Relaxed surfaces of SbAs3Se6 (P21/m)

Miller indices refer to the conventional cell with roughly a = 11.7 Å, b = 3.9 Å, c = 12.6 Å, beta = 106.6°. A slab's termination, or an adsorbate's site, needn't be the most stable one. Unless it was free, the lattice is the bulk crystal's, which may come from another functional.

A (001) slab (6 As, 2 Sb and 12 Se atoms), relaxed in r2SCAN+rVV10 with the first 8 atoms held:
20
Lattice="3.7606 0 0 0 11.4688 0 0 0 24.468" pbc="T T F"
Se 2.82 6.237 10.151
Se 0.94 1.211 10.762
As 0.94 8.238 10.842
Se 2.82 9.813 11.604
Se 2.82 3.776 12.381
As 2.82 1.487 13.136
Se 0.94 6.811 13.656
As 0.94 4.356 14.25
Se 0.94 5.466 6.98
Se 2.82 2.507 7.638
As 2.82 6.951 7.872
Se 0.94 9.121 8.58
Sb 0.94 3.652 9.078
Sb 2.82 11.283 9.415
Se 0.94 1.632 14.807
Se 2.82 9.953 15.25
As 2.82 7.049 15.532
Se 2.82 4.635 16.092
As 0.94 9.843 16.882
Se 0.94 7.533 17.428

A (10-3) slab (18 As, 6 Sb and 36 Se atoms), relaxed in r2SCAN+rVV10 with the first 24 atoms held:
60
Lattice="3.7606 0 0 0 32.4854 0 0 0 26.9956" pbc="T T F"
As 0.94 26.086 11.197
Se 2.82 28.202 11.172
Sb 0.94 30.648 11.172
Se 2.82 12.396 11.752
Se 0.94 15.683 11.937
Se 2.82 32.342 11.991
Se 2.82 18.97 12.113
Se 0.94 2.818 12.65
Se 2.82 6.105 12.825
Se 0.94 21.932 12.771
Se 0.94 9.392 13.011
Sb 2.82 23.626 13.591
Se 0.94 26.071 13.591
As 2.82 28.188 13.566
Se 0.94 29.928 13.752
As 0.94 0.918 14.133
As 2.82 3.995 14.213
As 0.94 6.998 14.421
As 2.82 10.074 14.501
Se 2.82 13.55 14.883
Se 2.82 17.407 15.043
Sb 0.94 19.852 15.043
As 0.94 15.29 15.068
Se 2.82 1.6 15.623
Se 2.82 2.381 6.738
As 0.94 4.16 7.007
Se 2.82 6.336 7.075
Sb 0.94 8.943 7.282
Se 2.82 10.731 7.721
Se 0.94 32.305 8.516
Se 0.94 13.625 8.747
Se 2.82 16.878 8.895
Se 0.94 20.181 9.035
Sb 2.82 1.505 9.295
Se 0.94 4.144 9.388
As 2.82 6.258 9.454
Se 0.94 8.097 9.754
As 0.94 11.723 10.219
As 2.82 14.77 10.29
As 0.94 17.751 10.498
As 2.82 20.827 10.558
Se 2.82 24.329 10.951
Se 0.94 4.89 15.832
Se 2.82 21.582 15.876
Se 2.82 8.175 15.978
Se 0.94 24.609 16.649
Se 2.82 27.906 16.811
Se 0.94 10.975 16.978
Se 0.94 31.275 17.097
Sb 2.82 12.758 17.415
Se 0.94 15.292 17.468
As 2.82 17.418 17.454
Se 0.94 19.183 17.678
As 0.94 22.714 18.142
As 2.82 25.803 18.242
As 0.94 28.779 18.478
As 2.82 31.845 18.636
Se 2.82 23.362 19.672
Se 0.94 26.693 19.857
Se 2.82 29.944 20.055
